Relaxed structures: HfPd6Al

In HfPd6Al, one Pd atom in 24 (next to 4 Hf and 8 Pd) was replaced by Ni, Zn or Ag. All runs used one cell of 32 atoms, in which the atoms and the lattice relaxed.

HfPd6Al (P4/mmm), relaxed in r2SCAN+rVV10:
{"group": "P4/mmm", "cell": {"a": 3.93, "c": 7.762}, "sites": [["Al", "1b", 0, 0, 0.5], ["Hf", "1a", 0, 0, 0], ["Pd", "1c", 0.5, 0.5, 0], ["Pd", "1d", 0.5, 0.5, 0.5], ["Pd", "4i", 0, 0.5, 0.2562]]}

Ni substituting for Pd (next to 4 Hf and 8 Pd) in HfPd6Al (P4/mmm), 1 in 24, relaxed in r2SCAN:
{"group": "I4/mmm", "cell": {"a": 7.864, "c": 15.561}, "sites": [["Al", "8f", 0.25, 0.25, 0.25], ["Hf", "8h", 0.2473, 0.2473, 0.5], ["Ni", "2b", 0, 0, 0.5], ["Pd", "2a", 0, 0, 0], ["Pd", "4c", 0, 0.5, 0], ["Pd", "4d", 0, 0.5, 0.25], ["Pd", "4e", 0, 0, 0.2502], ["Pd", "16n", 0, 0.2473, 0.3739], ["Pd", "16n", 0, 0.2505, 0.1282]]}

Ni substituting for Pd (next to 4 Hf and 8 Pd) in HfPd6Al (P4/mmm), 1 in 24, relaxed in PBEsol:
{"group": "I4/mmm", "cell": {"a": 7.815, "c": 15.469}, "sites": [["Al", "8f", 0.25, 0.25, 0.25], ["Hf", "8h", 0.2475, 0.2475, 0.5], ["Ni", "2b", 0, 0, 0.5], ["Pd", "2a", 0, 0, 0], ["Pd", "4c", 0, 0.5, 0], ["Pd", "4d", 0, 0.5, 0.25], ["Pd", "4e", 0, 0, 0.2501], ["Pd", "16n", 0, 0.2474, 0.3738], ["Pd", "16n", 0, 0.2505, 0.128]]}

Ni substituting for Pd (next to 4 Hf and 8 Pd) in HfPd6Al (P4/mmm), 1 in 24, relaxed in r2SCAN+rVV10:
{"group": "I4/mmm", "cell": {"a": 7.835, "c": 15.497}, "sites": [["Al", "8f", 0.25, 0.25, 0.25], ["Hf", "8h", 0.2473, 0.2473, 0.5], ["Ni", "2b", 0, 0, 0.5], ["Pd", "2a", 0, 0, 0], ["Pd", "4c", 0, 0.5, 0], ["Pd", "4d", 0, 0.5, 0.25], ["Pd", "4e", 0, 0, 0.2501], ["Pd", "16n", 0, 0.2473, 0.3738], ["Pd", "16n", 0, 0.2505, 0.1282]]}

Ni substituting for Pd (next to 4 Hf and 8 Pd) in HfPd6Al (P4/mmm), 1 in 24, relaxed in HSE06:
{"group": "I4/mmm", "cell": {"a": 7.856, "c": 15.616}, "sites": [["Al", "8f", 0.25, 0.25, 0.25], ["Hf", "8h", 0.247, 0.247, 0], ["Ni", "2a", 0, 0, 0], ["Pd", "2b", 0, 0, 0.5], ["Pd", "4c", 0, 0.5, 0], ["Pd", "4d", 0, 0.5, 0.25], ["Pd", "4e", 0, 0, 0.2498], ["Pd", "16n", 0, 0.2475, 0.126], ["Pd", "16n", 0, 0.2504, 0.3721]]}

Zn substituting for Pd (next to 4 Hf and 8 Pd) in HfPd6Al (P4/mmm), 1 in 24, relaxed in r2SCAN:
{"group": "I4/mmm", "cell": {"a": 7.942, "c": 15.351}, "sites": [["Al", "8f", 0.25, 0.25, 0.25], ["Hf", "8h", 0.2436, 0.2436, 0], ["Pd", "2a", 0, 0, 0], ["Pd", "4c", 0, 0.5, 0], ["Pd", "4d", 0, 0.5, 0.25], ["Pd", "4e", 0, 0, 0.2521], ["Pd", "16n", 0, 0.2478, 0.3759], ["Pd", "16n", 0, 0.2504, 0.1293], ["Zn", "2b", 0, 0, 0.5]]}

Zn substituting for Pd (next to 4 Hf and 8 Pd) in HfPd6Al (P4/mmm), 1 in 24, relaxed in PBEsol:
{"group": "I4/mmm", "cell": {"a": 7.889, "c": 15.288}, "sites": [["Al", "8f", 0.25, 0.25, 0.25], ["Hf", "8h", 0.2439, 0.2439, 0], ["Pd", "2a", 0, 0, 0], ["Pd", "4c", 0, 0.5, 0], ["Pd", "4d", 0, 0.5, 0.25], ["Pd", "4e", 0, 0, 0.252], ["Pd", "16n", 0, 0.2481, 0.3757], ["Pd", "16n", 0, 0.2504, 0.1291], ["Zn", "2b", 0, 0, 0.5]]}

Zn substituting for Pd (next to 4 Hf and 8 Pd) in HfPd6Al (P4/mmm), 1 in 24, relaxed in r2SCAN+rVV10:
{"group": "I4/mmm", "cell": {"a": 7.911, "c": 15.298}, "sites": [["Al", "8f", 0.25, 0.25, 0.25], ["Hf", "8h", 0.2438, 0.2438, 0], ["Pd", "2a", 0, 0, 0], ["Pd", "4c", 0, 0.5, 0], ["Pd", "4d", 0, 0.5, 0.25], ["Pd", "4e", 0, 0, 0.2521], ["Pd", "16n", 0, 0.2478, 0.3758], ["Pd", "16n", 0, 0.2504, 0.1293], ["Zn", "2b", 0, 0, 0.5]]}

Zn substituting for Pd (next to 4 Hf and 8 Pd) in HfPd6Al (P4/mmm), 1 in 24, relaxed in HSE06:
{"group": "I4/mmm", "cell": {"a": 7.951, "c": 15.341}, "sites": [["Al", "8f", 0.25, 0.25, 0.25], ["Hf", "8h", 0.2426, 0.2426, 0], ["Pd", "2a", 0, 0, 0], ["Pd", "4c", 0, 0.5, 0], ["Pd", "4d", 0, 0.5, 0.25], ["Pd", "4e", 0, 0, 0.2523], ["Pd", "16n", 0, 0.2478, 0.3764], ["Pd", "16n", 0, 0.2505, 0.1293], ["Zn", "2b", 0, 0, 0.5]]}

Ag substituting for Pd (next to 4 Hf and 8 Pd) in HfPd6Al (P4/mmm), 1 in 24, relaxed in r2SCAN:
{"group": "I4/mmm", "cell": {"a": 7.935, "c": 15.475}, "sites": [["Ag", "2b", 0, 0, 0.5], ["Al", "8f", 0.25, 0.25, 0.25], ["Hf", "8h", 0.2447, 0.2447, 0], ["Pd", "2a", 0, 0, 0], ["Pd", "4c", 0, 0.5, 0], ["Pd", "4d", 0, 0.5, 0.25], ["Pd", "4e", 0, 0, 0.2513], ["Pd", "16n", 0, 0.2498, 0.1287], ["Pd", "16n", 0, 0.2507, 0.3729]]}

Ag substituting for Pd (next to 4 Hf and 8 Pd) in HfPd6Al (P4/mmm), 1 in 24, relaxed in PBEsol:
{"group": "I4/mmm", "cell": {"a": 7.884, "c": 15.387}, "sites": [["Ag", "2b", 0, 0, 0.5], ["Al", "8f", 0.25, 0.25, 0.25], ["Hf", "8h", 0.2452, 0.2452, 0], ["Pd", "2a", 0, 0, 0], ["Pd", "4c", 0, 0.5, 0], ["Pd", "4d", 0, 0.5, 0.25], ["Pd", "4e", 0, 0, 0.251], ["Pd", "16n", 0, 0.2499, 0.1285], ["Pd", "16n", 0, 0.2506, 0.3728]]}

Ag substituting for Pd (next to 4 Hf and 8 Pd) in HfPd6Al (P4/mmm), 1 in 24, relaxed in r2SCAN+rVV10:
{"group": "I4/mmm", "cell": {"a": 7.905, "c": 15.413}, "sites": [["Ag", "2a", 0, 0, 0], ["Al", "8f", 0.25, 0.25, 0.25], ["Hf", "8h", 0.2449, 0.2449, 0.5], ["Pd", "2b", 0, 0, 0.5], ["Pd", "4c", 0, 0.5, 0], ["Pd", "4d", 0, 0.5, 0.25], ["Pd", "4e", 0, 0, 0.2488], ["Pd", "16n", 0, 0.2499, 0.3712], ["Pd", "16n", 0, 0.2506, 0.1272]]}

Ag substituting for Pd (next to 4 Hf and 8 Pd) in HfPd6Al (P4/mmm), 1 in 24, relaxed in HSE06:
{"group": "I4/mmm", "cell": {"a": 7.935, "c": 15.492}, "sites": [["Ag", "2b", 0, 0, 0.5], ["Al", "8f", 0.25, 0.25, 0.25], ["Hf", "8h", 0.2442, 0.2442, 0], ["Pd", "2a", 0, 0, 0], ["Pd", "4c", 0, 0.5, 0], ["Pd", "4d", 0, 0.5, 0.25], ["Pd", "4e", 0, 0, 0.2513], ["Pd", "16n", 0, 0.2498, 0.1286], ["Pd", "16n", 0, 0.2507, 0.3731]]}
